Relaxed structures from a DFT study of the bcc Mo(110) / 3.1 O atoms per nm² / hcp Ru(0001) junction

They can include metastable forms and reference structures, such as a clean host or a free molecule. Learned potentials proposed many of the starting structures, and made any amorphous part.

The stack (Mo71O3Ru75), relaxed in r2SCAN under constraints:
149
Lattice="8.1495 0 0 1.4341 11.8579 0 0 0 33" pbc="T T F"
Mo 1.506 0.423 6.5
Mo 4.519 1.27 6.5
Mo 7.532 2.117 6.5
Mo 2.396 2.964 6.5
Mo 5.409 3.811 6.5
Mo 8.422 4.658 6.5
Mo 3.285 5.505 6.5
Mo 6.298 6.352 6.5
Mo 1.162 7.199 6.5
Mo 4.175 8.046 6.5
Mo 7.188 8.893 6.5
Mo 2.051 9.74 6.5
Mo 5.064 10.587 6.5
Mo 8.077 11.434 6.5
Mo 0 0 8.745
Mo 3.013 0.847 8.745
Mo 6.026 1.694 8.745
Mo 0.889 2.541 8.745
Mo 3.902 3.388 8.745
Mo 6.915 4.235 8.745
Mo 1.779 5.082 8.745
Mo 4.792 5.929 8.745
Mo 7.805 6.776 8.745
Mo 2.668 7.623 8.745
Mo 5.681 8.47 8.745
Mo 8.694 9.317 8.745
Mo 3.558 10.164 8.745
Mo 6.571 11.011 8.745
Mo 1.514 0.41 11.008
Mo 4.522 1.228 11
Mo 7.523 2.116 10.965
Mo 2.389 2.956 10.997
Mo 5.413 3.816 10.967
Mo 8.403 4.687 10.987
Mo 3.263 5.52 10.971
Mo 6.289 6.366 10.996
Mo 1.158 7.209 10.98
Mo 4.171 8.042 10.989
Mo 7.19 8.897 11.006
Mo 2.066 9.727 10.966
Mo 5.082 10.565 10.992
Mo 8.082 11.433 11.01
Mo 3.984 3.372 12.974
Mo 2.991 0.706 13.249
Mo 0.705 2.595 13.171
Mo 1.71 5.138 13.244
Mo 4.76 5.987 13.228
Mo 2.673 7.619 13.234
Mo 3.624 10.134 13.225
Mo 1.423 11.763 13.233
Mo 6.153 1.725 13.299
Mo 6.858 4.333 13.306
Mo 7.79 6.805 13.291
Mo 5.694 8.449 13.28
Mo 8.745 9.301 13.276
Mo 6.66 10.957 13.29
O 4.318 1.971 14.521
O 3.013 4.243 14.614
O 1.836 1.9 14.687
Mo 4.269 8.228 15.643
Mo 5.5 10.582 15.628
Mo 8.462 5.873 15.748
Mo 5.87 6.011 15.68
Mo 1.563 8.223 15.715
Mo 7.078 8.373 15.72
Mo 2.815 10.627 15.705
Mo 0.227 1.155 15.775
Mo 7.15 3.477 15.771
Mo 3.054 5.939 15.8
Mo 8.349 10.662 15.761
Mo 5.701 1.056 15.854
Mo 1.655 3.545 15.939
Mo 4.546 3.609 15.868
Mo 3.042 1.077 16.085
Ru 4.375 6.695 17.94
Ru 3.011 9.059 17.942
Ru 5.706 9.06 17.922
Ru 1.586 1.936 18.039
Ru 7.041 1.936 17.97
Ru 4.363 1.986 18.03
Ru 3.02 4.33 17.993
Ru 5.741 4.339 17.981
Ru 8.415 4.337 17.997
Ru 1.655 6.686 17.96
Ru 7.088 6.695 17.957
Ru 8.437 9.071 17.956
Ru 1.648 11.435 17.979
Ru 4.348 11.37 18.012
Ru 7.059 11.416 17.99
Ru 0.241 1.143 20.137
Ru 2.966 1.141 20.144
Ru 5.686 1.139 20.129
Ru 1.633 3.531 20.142
Ru 4.358 3.539 20.148
Ru 3.01 5.9 20.121
Ru 5.725 5.907 20.121
Ru 8.435 5.904 20.119
Ru 1.652 8.264 20.103
Ru 4.366 8.263 20.105
Ru 7.079 8.272 20.086
Ru 3.001 10.622 20.123
Ru 5.73 10.619 20.125
Ru 8.446 10.637 20.105
Ru 7.062 3.52 20.151
Ru 4.328 1.945 22.247
Ru 7.042 1.945 22.248
Ru 2.987 4.319 22.25
Ru 5.708 4.324 22.248
Ru 8.422 4.326 22.243
Ru 1.64 6.693 22.237
Ru 4.364 6.692 22.236
Ru 7.079 6.693 22.24
Ru 3.011 9.055 22.239
Ru 5.729 9.052 22.231
Ru 8.443 9.054 22.23
Ru 1.666 11.424 22.247
Ru 4.384 11.421 22.24
Ru 7.098 11.424 22.249
Ru 1.609 1.943 22.25
Ru 0.25 1.152 24.354
Ru 2.967 1.152 24.354
Ru 5.683 1.152 24.354
Ru 1.624 3.523 24.354
Ru 4.34 3.523 24.354
Ru 7.057 3.523 24.354
Ru 2.997 5.895 24.354
Ru 5.714 5.895 24.354
Ru 8.43 5.895 24.354
Ru 1.654 8.266 24.354
Ru 4.37 8.266 24.354
Ru 7.087 8.266 24.354
Ru 3.027 10.638 24.354
Ru 5.744 10.638 24.354
Ru 8.46 10.638 24.354
Ru 1.611 1.945 26.476
Ru 4.328 1.945 26.476
Ru 7.044 1.945 26.476
Ru 2.985 4.317 26.476
Ru 5.701 4.317 26.476
Ru 8.418 4.317 26.476
Ru 1.641 6.688 26.476
Ru 4.358 6.688 26.476
Ru 7.074 6.688 26.476
Ru 3.015 9.06 26.476
Ru 5.731 9.06 26.476
Ru 8.448 9.06 26.476
Ru 1.672 11.431 26.476
Ru 4.388 11.431 26.476
Ru 7.105 11.431 26.476

One of the parted halves (Mo13O3Ru75), relaxed in r2SCAN with the first 30 atoms held:
91
Lattice="8.1495 0 0 1.4341 11.8579 0 0 0 33" pbc="T T F"
Ru 1.656 1.937 24.185
Ru 4.372 1.937 24.185
Ru 7.089 1.937 24.185
Ru 3.029 4.309 24.185
Ru 5.746 4.309 24.185
Ru 8.462 4.309 24.185
Ru 1.686 6.68 24.185
Ru 4.403 6.68 24.185
Ru 7.119 6.68 24.185
Ru 3.06 9.052 24.185
Ru 5.776 9.052 24.185
Ru 8.493 9.052 24.185
Ru 1.716 11.424 24.185
Ru 4.433 11.424 24.185
Ru 7.149 11.424 24.185
Ru 1.643 0.359 26.306
Ru 4.36 0.359 26.306
Ru 7.076 0.359 26.306
Ru 3.017 2.731 26.306
Ru 5.733 2.731 26.306
Ru 8.45 2.731 26.306
Ru 1.674 5.102 26.306
Ru 4.39 5.102 26.306
Ru 7.107 5.102 26.306
Ru 3.047 7.474 26.306
Ru 5.764 7.474 26.306
Ru 8.48 7.474 26.306
Ru 1.704 9.846 26.306
Ru 4.42 9.846 26.306
Ru 7.137 9.846 26.306
O 5.743 2.716 14.481
O 7.166 9.937 14.649
O 3.089 11.501 14.72
Mo 7.165 1.896 15.639
Mo 5.747 4.386 15.626
Mo 1.676 1.325 15.651
Mo 4.282 1.931 15.661
Mo 8.55 4.194 15.709
Mo 2.959 4.306 15.673
Mo 1.756 6.733 15.669
Mo 7.132 6.668 15.709
Mo 4.347 6.817 15.662
Mo 8.636 9.037 15.722
Mo 5.661 9.088 15.723
Mo 3.067 9.836 15.653
Mo 7.192 11.565 15.808
Ru 5.729 2.73 17.717
Ru 4.376 5.118 17.738
Ru 4.308 0.364 17.783
Ru 7.128 0.364 17.81
Ru 2.999 2.733 17.799
Ru 8.461 2.713 17.811
Ru 1.672 5.114 17.792
Ru 7.116 5.113 17.755
Ru 3.044 7.521 17.8
Ru 5.763 7.482 17.791
Ru 8.482 7.481 17.804
Ru 1.724 9.892 17.842
Ru 4.393 9.883 17.848
Ru 1.64 0.325 17.88
Ru 7.136 9.859 17.852
Ru 1.657 1.928 19.939
Ru 4.376 1.936 19.925
Ru 7.078 1.939 19.937
Ru 5.742 4.31 19.93
Ru 4.4 6.681 19.936
Ru 3.032 4.314 19.951
Ru 8.455 4.311 19.957
Ru 1.689 6.692 19.95
Ru 7.116 6.668 19.971
Ru 5.774 9.047 19.97
Ru 8.488 9.048 19.971
Ru 3.057 9.055 19.972
Ru 1.709 11.423 20.007
Ru 4.442 11.423 20
Ru 7.146 11.456 19.957
Ru 1.644 0.368 22.083
Ru 4.362 0.37 22.081
Ru 7.071 0.368 22.082
Ru 3.018 2.738 22.066
Ru 5.731 2.732 22.069
Ru 8.448 2.732 22.067
Ru 1.674 5.102 22.073
Ru 4.388 5.104 22.067
Ru 7.104 5.097 22.072
Ru 3.047 7.473 22.086
Ru 5.764 7.471 22.076
Ru 8.476 7.469 22.078
Ru 1.695 9.84 22.077
Ru 4.426 9.84 22.078
Ru 7.135 9.849 22.069

One of the parted halves (Mo56), relaxed in r2SCAN with the first 28 atoms held:
56
Lattice="8.1495 0 0 1.4341 11.8579 0 0 0 33" pbc="T T F"
Mo 1.506 0.423 6.5
Mo 4.519 1.27 6.5
Mo 7.532 2.117 6.5
Mo 2.396 2.964 6.5
Mo 5.409 3.811 6.5
Mo 8.422 4.658 6.5
Mo 3.285 5.505 6.5
Mo 6.298 6.352 6.5
Mo 1.162 7.199 6.5
Mo 4.175 8.046 6.5
Mo 7.188 8.893 6.5
Mo 2.051 9.74 6.5
Mo 5.064 10.587 6.5
Mo 8.077 11.434 6.5
Mo 0 0 8.745
Mo 3.013 0.847 8.745
Mo 6.026 1.694 8.745
Mo 0.889 2.541 8.745
Mo 3.902 3.388 8.745
Mo 6.915 4.235 8.745
Mo 1.779 5.082 8.745
Mo 4.792 5.929 8.745
Mo 7.805 6.776 8.745
Mo 2.668 7.623 8.745
Mo 5.681 8.47 8.745
Mo 8.694 9.317 8.745
Mo 3.558 10.164 8.745
Mo 6.571 11.011 8.745
Mo 1.507 0.424 10.995
Mo 4.52 1.271 10.995
Mo 7.533 2.118 10.995
Mo 2.396 2.965 10.995
Mo 5.409 3.812 10.995
Mo 8.422 4.659 10.995
Mo 3.285 5.506 10.995
Mo 6.298 6.353 10.995
Mo 1.162 7.2 10.995
Mo 4.175 8.047 10.995
Mo 7.188 8.893 10.995
Mo 2.051 9.741 10.995
Mo 5.064 10.588 10.995
Mo 8.077 11.435 10.995
Mo 0.001 0.001 13.146
Mo 3.013 0.848 13.147
Mo 6.027 1.694 13.147
Mo 0.89 2.541 13.147
Mo 3.903 3.388 13.146
Mo 6.916 4.235 13.147
Mo 1.779 5.083 13.146
Mo 4.791 5.93 13.147
Mo 7.804 6.777 13.147
Mo 2.668 7.624 13.147
Mo 5.681 8.47 13.146
Mo 8.694 9.318 13.146
Mo 3.558 10.165 13.146
Mo 6.571 11.011 13.146

One of the parted halves (Mo13O3Ru75), relaxed in r2SCAN with the first 30 atoms held:
91
Lattice="8.1495 0 0 1.4341 11.8579 0 0 0 33" pbc="T T F"
Ru 1.656 1.937 24.185
Ru 4.372 1.937 24.185
Ru 7.089 1.937 24.185
Ru 3.029 4.309 24.185
Ru 5.746 4.309 24.185
Ru 8.462 4.309 24.185
Ru 1.686 6.68 24.185
Ru 4.403 6.68 24.185
Ru 7.119 6.68 24.185
Ru 3.06 9.052 24.185
Ru 5.776 9.052 24.185
Ru 8.493 9.052 24.185
Ru 1.716 11.424 24.185
Ru 4.433 11.424 24.185
Ru 7.149 11.424 24.185
Ru 1.643 0.359 26.306
Ru 4.36 0.359 26.306
Ru 7.076 0.359 26.306
Ru 3.017 2.731 26.306
Ru 5.733 2.731 26.306
Ru 8.45 2.731 26.306
Ru 1.674 5.102 26.306
Ru 4.39 5.102 26.306
Ru 7.107 5.102 26.306
Ru 3.047 7.474 26.306
Ru 5.764 7.474 26.306
Ru 8.48 7.474 26.306
Ru 1.704 9.846 26.306
Ru 4.42 9.846 26.306
Ru 7.137 9.846 26.306
O 3.702 10.107 14.429
O 7.77 10.296 14.396
O 0.364 2.538 14.513
Mo 8.488 4.247 15.626
Mo 2.879 8.895 15.648
Mo 7.01 11.553 15.614
Mo 1.773 1.77 15.71
Mo 7.029 1.893 15.694
Mo 4.336 2.043 15.692
Mo 3.073 4.316 15.687
Mo 5.802 4.448 15.68
Mo 1.641 6.566 15.731
Mo 4.487 6.752 15.727
Mo 7.14 6.789 15.711
Mo 8.449 9.063 15.652
Mo 4.438 11.339 15.662
Ru 1.638 0.324 17.801
Ru 7.062 0.341 17.751
Ru 4.35 0.372 17.849
Ru 3.01 2.75 17.816
Ru 8.444 2.706 17.8
Ru 5.734 2.751 17.777
Ru 1.677 5.083 17.822
Ru 4.395 5.11 17.779
Ru 7.123 5.13 17.785
Ru 5.774 7.487 17.821
Ru 4.412 9.828 17.802
Ru 7.112 9.845 17.798
Ru 1.688 9.852 17.789
Ru 3.05 7.473 17.854
Ru 8.476 7.474 17.87
Ru 7.083 1.916 19.94
Ru 3.053 9.068 19.938
Ru 8.494 9.075 19.933
Ru 4.418 11.416 19.941
Ru 7.156 11.424 19.929
Ru 1.654 1.922 19.951
Ru 4.374 1.95 19.961
Ru 3.04 4.313 19.985
Ru 5.752 4.318 19.974
Ru 8.458 4.302 19.964
Ru 1.688 6.67 19.975
Ru 4.416 6.67 19.982
Ru 7.112 6.678 19.971
Ru 5.773 9.052 19.962
Ru 1.706 11.424 19.959
Ru 1.638 0.356 22.074
Ru 4.359 0.36 22.073
Ru 7.074 0.359 22.071
Ru 3.013 2.727 22.079
Ru 5.735 2.729 22.077
Ru 8.448 2.728 22.067
Ru 1.671 5.1 22.085
Ru 4.392 5.099 22.087
Ru 7.11 5.098 22.083
Ru 3.044 7.481 22.075
Ru 5.765 7.479 22.076
Ru 8.482 7.481 22.075
Ru 1.702 9.848 22.075
Ru 4.42 9.846 22.065
Ru 7.134 9.849 22.064

One of the parted halves (Mo68O3), relaxed in r2SCAN with the first 28 atoms held:
71
Lattice="8.1495 0 0 1.4341 11.8579 0 0 0 33" pbc="T T F"
Mo 1.506 0.423 6.5
Mo 4.519 1.27 6.5
Mo 7.532 2.117 6.5
Mo 2.396 2.964 6.5
Mo 5.409 3.811 6.5
Mo 8.422 4.658 6.5
Mo 3.285 5.505 6.5
Mo 6.298 6.352 6.5
Mo 1.162 7.199 6.5
Mo 4.175 8.046 6.5
Mo 7.188 8.893 6.5
Mo 2.051 9.74 6.5
Mo 5.064 10.587 6.5
Mo 8.077 11.434 6.5
Mo 0 0 8.745
Mo 3.013 0.847 8.745
Mo 6.026 1.694 8.745
Mo 0.889 2.541 8.745
Mo 3.902 3.388 8.745
Mo 6.915 4.235 8.745
Mo 1.779 5.082 8.745
Mo 4.792 5.929 8.745
Mo 7.805 6.776 8.745
Mo 2.668 7.623 8.745
Mo 5.681 8.47 8.745
Mo 8.694 9.317 8.745
Mo 3.558 10.164 8.745
Mo 6.571 11.011 8.745
Mo 1.514 0.418 10.983
Mo 4.51 1.25 11.003
Mo 7.507 2.127 10.96
Mo 2.389 2.963 10.974
Mo 5.389 3.815 10.976
Mo 8.412 4.649 10.987
Mo 3.279 5.511 10.981
Mo 6.302 6.349 10.981
Mo 1.162 7.202 10.991
Mo 4.174 8.054 10.997
Mo 7.195 8.898 11.008
Mo 2.059 9.742 11.005
Mo 5.061 10.576 11.009
Mo 8.084 11.421 11
Mo 0.01 0.085 13.157
Mo 6.007 1.705 13.194
Mo 0.89 2.526 13.227
Mo 3.918 3.364 13.214
Mo 1.781 5.054 13.227
Mo 4.794 5.907 13.223
Mo 7.828 6.765 13.215
Mo 5.701 8.445 13.241
Mo 3.029 0.861 13.258
Mo 6.912 4.231 13.25
Mo 2.695 7.588 13.254
Mo 8.764 9.275 13.295
Mo 6.56 11.008 13.28
Mo 3.533 10.162 13.372
O 1.789 10.527 14.617
Mo 8.159 11.484 15.213
Mo 7.397 2.086 15.43
Mo 2.356 2.97 15.432
Mo 5.36 3.785 15.363
Mo 8.379 4.718 15.413
Mo 3.236 5.45 15.359
Mo 6.257 6.341 15.407
Mo 1.163 7.09 15.4
Mo 4.197 7.943 15.389
Mo 7.151 8.746 15.357
Mo 4.436 1.26 15.482
Mo 5.155 10.436 15.465
O 0.693 2.979 16.522
O 3.56 0.074 16.694

One of the parted halves (MoRu75), relaxed in r2SCAN with the first 30 atoms held:
76
Lattice="8.1495 0 0 1.4341 11.8579 0 0 0 33" pbc="T T F"
Ru 1.656 1.937 24.185
Ru 4.372 1.937 24.185
Ru 7.089 1.937 24.185
Ru 3.029 4.309 24.185
Ru 5.746 4.309 24.185
Ru 8.462 4.309 24.185
Ru 1.686 6.68 24.185
Ru 4.403 6.68 24.185
Ru 7.119 6.68 24.185
Ru 3.06 9.052 24.185
Ru 5.776 9.052 24.185
Ru 8.493 9.052 24.185
Ru 1.716 11.424 24.185
Ru 4.433 11.424 24.185
Ru 7.149 11.424 24.185
Ru 1.643 0.359 26.306
Ru 4.36 0.359 26.306
Ru 7.076 0.359 26.306
Ru 3.017 2.731 26.306
Ru 5.733 2.731 26.306
Ru 8.45 2.731 26.306
Ru 1.674 5.102 26.306
Ru 4.39 5.102 26.306
Ru 7.107 5.102 26.306
Ru 3.047 7.474 26.306
Ru 5.764 7.474 26.306
Ru 8.48 7.474 26.306
Ru 1.704 9.846 26.306
Ru 4.42 9.846 26.306
Ru 7.137 9.846 26.306
Mo 3.064 9.042 16.207
Ru 3.041 7.343 17.818
Ru 1.609 9.913 17.816
Ru 4.516 9.919 17.812
Ru 1.645 0.401 17.875
Ru 4.364 0.361 17.883
Ru 7.074 0.373 17.884
Ru 3.017 2.732 17.89
Ru 8.44 2.713 17.883
Ru 5.737 2.75 17.879
Ru 1.676 5.102 17.88
Ru 4.391 5.101 17.882
Ru 7.102 5.102 17.888
Ru 5.787 7.475 17.872
Ru 8.452 7.472 17.874
Ru 7.138 9.843 17.883
Ru 1.656 1.945 19.922
Ru 4.379 1.945 19.922
Ru 7.083 1.947 19.923
Ru 3.029 4.309 19.926
Ru 5.751 4.302 19.924
Ru 8.458 4.3 19.922
Ru 1.671 6.685 19.939
Ru 4.418 6.687 19.937
Ru 7.118 6.678 19.919
Ru 5.769 9.042 19.937
Ru 8.5 9.04 19.938
Ru 3.06 9.053 19.943
Ru 1.73 11.437 19.94
Ru 4.424 11.437 19.942
Ru 7.15 11.424 19.933
Ru 1.642 0.36 22.079
Ru 4.36 0.361 22.06
Ru 7.076 0.36 22.059
Ru 3.017 2.732 22.064
Ru 5.731 2.733 22.068
Ru 8.449 2.735 22.066
Ru 1.672 5.101 22.06
Ru 4.389 5.104 22.058
Ru 7.107 5.102 22.067
Ru 3.047 7.467 22.051
Ru 5.762 7.477 22.078
Ru 8.481 7.478 22.077
Ru 7.136 9.846 22.057
Ru 1.697 9.851 22.054
Ru 4.426 9.85 22.053

One of the parted halves (Mo69O3), relaxed in r2SCAN with the first 28 atoms held:
72
Lattice="8.1495 0 0 1.4341 11.8579 0 0 0 33" pbc="T T F"
Mo 1.506 0.423 6.5
Mo 4.519 1.27 6.5
Mo 7.532 2.117 6.5
Mo 2.396 2.964 6.5
Mo 5.409 3.811 6.5
Mo 8.422 4.658 6.5
Mo 3.285 5.505 6.5
Mo 6.298 6.352 6.5
Mo 1.162 7.199 6.5
Mo 4.175 8.046 6.5
Mo 7.188 8.893 6.5
Mo 2.051 9.74 6.5
Mo 5.064 10.587 6.5
Mo 8.077 11.434 6.5
Mo 0 0 8.745
Mo 3.013 0.847 8.745
Mo 6.026 1.694 8.745
Mo 0.889 2.541 8.745
Mo 3.902 3.388 8.745
Mo 6.915 4.235 8.745
Mo 1.779 5.082 8.745
Mo 4.792 5.929 8.745
Mo 7.805 6.776 8.745
Mo 2.668 7.623 8.745
Mo 5.681 8.47 8.745
Mo 8.694 9.317 8.745
Mo 3.558 10.164 8.745
Mo 6.571 11.011 8.745
Mo 1.511 0.417 11.009
Mo 4.507 1.27 11.007
Mo 7.529 2.104 10.994
Mo 2.394 2.954 10.991
Mo 5.407 3.806 10.981
Mo 8.42 4.672 10.968
Mo 3.286 5.503 10.984
Mo 6.297 6.357 10.981
Mo 1.167 7.197 10.984
Mo 4.182 8.049 10.993
Mo 7.208 8.885 10.986
Mo 2.056 9.741 10.992
Mo 5.079 10.588 10.991
Mo 8.084 11.438 11.011
Mo 0.855 2.607 13.168
Mo 3.888 3.386 13.24
Mo 6.904 4.245 13.216
Mo 1.785 5.086 13.239
Mo 4.791 5.923 13.226
Mo 7.813 6.767 13.238
Mo 8.684 9.326 13.232
Mo 3.576 10.126 13.245
Mo 6.588 10.994 13.21
Mo 2.998 0.778 13.335
Mo 6.018 1.671 13.27
Mo 2.668 7.621 13.252
Mo 5.687 8.457 13.257
Mo 1.464 11.816 13.336
O 1.277 1.246 14.668
Mo 4.589 1.25 15.347
Mo 2.436 2.956 15.316
Mo 7.507 2.19 15.417
Mo 5.41 3.838 15.387
Mo 8.43 4.623 15.397
Mo 3.293 5.491 15.41
Mo 6.304 6.321 15.405
Mo 1.192 7.212 15.37
Mo 4.222 7.982 15.41
Mo 7.188 8.867 15.371
Mo 2.044 9.671 15.466
Mo 5.158 10.584 15.453
Mo 8.088 11.358 15.512
O 3.723 9.7 16.539
O 7.519 0.669 16.7

One of the parted halves (Mo69O3), relaxed in r2SCAN with the first 28 atoms held:
72
Lattice="8.1495 0 0 1.4341 11.8579 0 0 0 33" pbc="T T F"
Mo 1.506 0.423 6.5
Mo 4.519 1.27 6.5
Mo 7.532 2.117 6.5
Mo 2.396 2.964 6.5
Mo 5.409 3.811 6.5
Mo 8.422 4.658 6.5
Mo 3.285 5.505 6.5
Mo 6.298 6.352 6.5
Mo 1.162 7.199 6.5
Mo 4.175 8.046 6.5
Mo 7.188 8.893 6.5
Mo 2.051 9.74 6.5
Mo 5.064 10.587 6.5
Mo 8.077 11.434 6.5
Mo 0 0 8.745
Mo 3.013 0.847 8.745
Mo 6.026 1.694 8.745
Mo 0.889 2.541 8.745
Mo 3.902 3.388 8.745
Mo 6.915 4.235 8.745
Mo 1.779 5.082 8.745
Mo 4.792 5.929 8.745
Mo 7.805 6.776 8.745
Mo 2.668 7.623 8.745
Mo 5.681 8.47 8.745
Mo 8.694 9.317 8.745
Mo 3.558 10.164 8.745
Mo 6.571 11.011 8.745
Mo 1.503 0.425 10.993
Mo 4.511 1.274 10.996
Mo 7.523 2.123 10.973
Mo 2.395 2.967 10.978
Mo 5.398 3.823 10.996
Mo 8.428 4.649 11.007
Mo 3.282 5.513 10.987
Mo 6.301 6.352 10.993
Mo 1.161 7.189 10.989
Mo 4.175 8.045 11.008
Mo 7.199 8.889 10.98
Mo 2.054 9.732 10.982
Mo 5.073 10.583 10.975
Mo 8.082 11.429 10.994
Mo 0.001 0.007 13.241
Mo 3.007 0.837 13.242
Mo 6.026 1.687 13.199
Mo 0.908 2.501 13.249
Mo 3.918 3.394 13.246
Mo 7.806 6.792 13.232
Mo 8.673 9.325 13.231
Mo 3.54 10.202 13.246
Mo 6.571 11.019 13.212
Mo 6.93 4.228 13.273
Mo 1.78 5.076 13.256
Mo 4.793 5.933 13.263
Mo 2.655 7.631 13.27
Mo 5.677 8.481 13.262
Mo 8.038 11.44 15.34
Mo 4.532 1.266 15.351
Mo 7.529 2.094 15.449
Mo 2.424 2.914 15.414
Mo 5.444 3.694 15.394
Mo 8.469 4.685 15.38
Mo 1.169 7.198 15.373
Mo 4.139 8.142 15.382
Mo 7.158 8.904 15.354
Mo 1.973 9.806 15.439
Mo 5.066 10.646 15.446
Mo 3.309 5.535 15.458
Mo 6.28 6.364 15.458
O 0.78 2.99 16.551
O 4.975 5.28 16.593
O 3.642 9.791 16.558

One of the parted halves (Mo69O2), relaxed in r2SCAN with the first 28 atoms held:
71
Lattice="8.1495 0 0 1.4341 11.8579 0 0 0 33" pbc="T T F"
Mo 1.506 0.423 6.5
Mo 4.519 1.27 6.5
Mo 7.532 2.117 6.5
Mo 2.396 2.964 6.5
Mo 5.409 3.811 6.5
Mo 8.422 4.658 6.5
Mo 3.285 5.505 6.5
Mo 6.298 6.352 6.5
Mo 1.162 7.199 6.5
Mo 4.175 8.046 6.5
Mo 7.188 8.893 6.5
Mo 2.051 9.74 6.5
Mo 5.064 10.587 6.5
Mo 8.077 11.434 6.5
Mo 0 0 8.745
Mo 3.013 0.847 8.745
Mo 6.026 1.694 8.745
Mo 0.889 2.541 8.745
Mo 3.902 3.388 8.745
Mo 6.915 4.235 8.745
Mo 1.779 5.082 8.745
Mo 4.792 5.929 8.745
Mo 7.805 6.776 8.745
Mo 2.668 7.623 8.745
Mo 5.681 8.47 8.745
Mo 8.694 9.317 8.745
Mo 3.558 10.164 8.745
Mo 6.571 11.011 8.745
Mo 1.506 0.424 10.998
Mo 4.514 1.272 10.999
Mo 7.522 2.119 10.978
Mo 2.392 2.967 10.983
Mo 5.395 3.817 10.984
Mo 8.419 4.653 11.002
Mo 3.283 5.514 10.986
Mo 6.298 6.353 10.992
Mo 1.164 7.191 10.986
Mo 4.177 8.052 11.002
Mo 7.202 8.888 10.984
Mo 2.055 9.738 10.983
Mo 5.074 10.587 10.978
Mo 8.082 11.433 10.998
Mo 6.021 1.688 13.22
Mo 3.918 3.382 13.226
Mo 4.793 5.923 13.241
Mo 7.803 6.782 13.241
Mo 8.679 9.323 13.226
Mo 6.576 11.018 13.22
Mo 0.005 0.005 13.253
Mo 3.009 0.843 13.253
Mo 0.905 2.503 13.253
Mo 6.926 4.222 13.256
Mo 1.785 5.067 13.26
Mo 2.662 7.639 13.26
Mo 5.671 8.484 13.255
Mo 3.543 10.203 13.253
Mo 4.535 1.282 15.348
Mo 8.062 11.424 15.348
Mo 7.515 2.098 15.446
Mo 2.43 2.936 15.441
Mo 5.416 3.787 15.351
Mo 8.418 4.665 15.405
Mo 3.27 5.508 15.371
Mo 6.298 6.353 15.389
Mo 1.177 7.197 15.37
Mo 4.179 8.041 15.405
Mo 7.181 8.919 15.351
Mo 2.017 9.769 15.441
Mo 5.082 10.608 15.446
O 0.77 2.977 16.561
O 3.677 9.729 16.56

One of the parted halves (ORu75), relaxed in r2SCAN with the first 30 atoms held:
76
Lattice="8.1495 0 0 1.4341 11.8579 0 0 0 33" pbc="T T F"
Ru 1.656 1.937 24.185
Ru 4.372 1.937 24.185
Ru 7.089 1.937 24.185
Ru 3.029 4.309 24.185
Ru 5.746 4.309 24.185
Ru 8.462 4.309 24.185
Ru 1.686 6.68 24.185
Ru 4.403 6.68 24.185
Ru 7.119 6.68 24.185
Ru 3.06 9.052 24.185
Ru 5.776 9.052 24.185
Ru 8.493 9.052 24.185
Ru 1.716 11.424 24.185
Ru 4.433 11.424 24.185
Ru 7.149 11.424 24.185
Ru 1.643 0.359 26.306
Ru 4.36 0.359 26.306
Ru 7.076 0.359 26.306
Ru 3.017 2.731 26.306
Ru 5.733 2.731 26.306
Ru 8.45 2.731 26.306
Ru 1.674 5.102 26.306
Ru 4.39 5.102 26.306
Ru 7.107 5.102 26.306
Ru 3.047 7.474 26.306
Ru 5.764 7.474 26.306
Ru 8.48 7.474 26.306
Ru 1.704 9.846 26.306
Ru 4.42 9.846 26.306
Ru 7.137 9.846 26.306
O 5.772 9.048 16.765
Ru 5.757 7.364 17.824
Ru 4.334 9.904 17.826
Ru 7.218 9.906 17.823
Ru 7.055 0.345 17.88
Ru 1.66 0.357 17.883
Ru 4.361 0.454 17.896
Ru 2.995 2.707 17.888
Ru 5.737 2.724 17.89
Ru 8.451 2.747 17.891
Ru 1.663 5.092 17.888
Ru 4.4 5.131 17.882
Ru 7.106 5.131 17.882
Ru 2.988 7.441 17.904
Ru 8.534 7.438 17.902
Ru 1.701 9.835 17.877
Ru 1.65 1.943 19.926
Ru 4.372 1.949 19.931
Ru 7.09 1.938 19.924
Ru 3.028 4.306 19.928
Ru 5.745 4.31 19.928
Ru 8.462 4.308 19.929
Ru 1.683 6.67 19.934
Ru 4.41 6.683 19.913
Ru 7.11 6.686 19.915
Ru 3.071 9.062 19.91
Ru 8.479 9.063 19.911
Ru 1.714 11.422 19.933
Ru 4.432 11.413 19.908
Ru 7.149 11.411 19.909
Ru 5.775 9.054 19.978
Ru 1.644 0.357 22.058
Ru 4.358 0.363 22.076
Ru 7.072 0.356 22.058
Ru 3.015 2.732 22.065
Ru 5.733 2.732 22.065
Ru 8.446 2.73 22.064
Ru 1.672 5.102 22.068
Ru 4.389 5.107 22.061
Ru 7.104 5.109 22.059
Ru 3.043 7.475 22.079
Ru 5.763 7.476 22.064
Ru 8.481 7.476 22.08
Ru 1.703 9.842 22.054
Ru 4.419 9.847 22.067
Ru 7.135 9.847 22.065
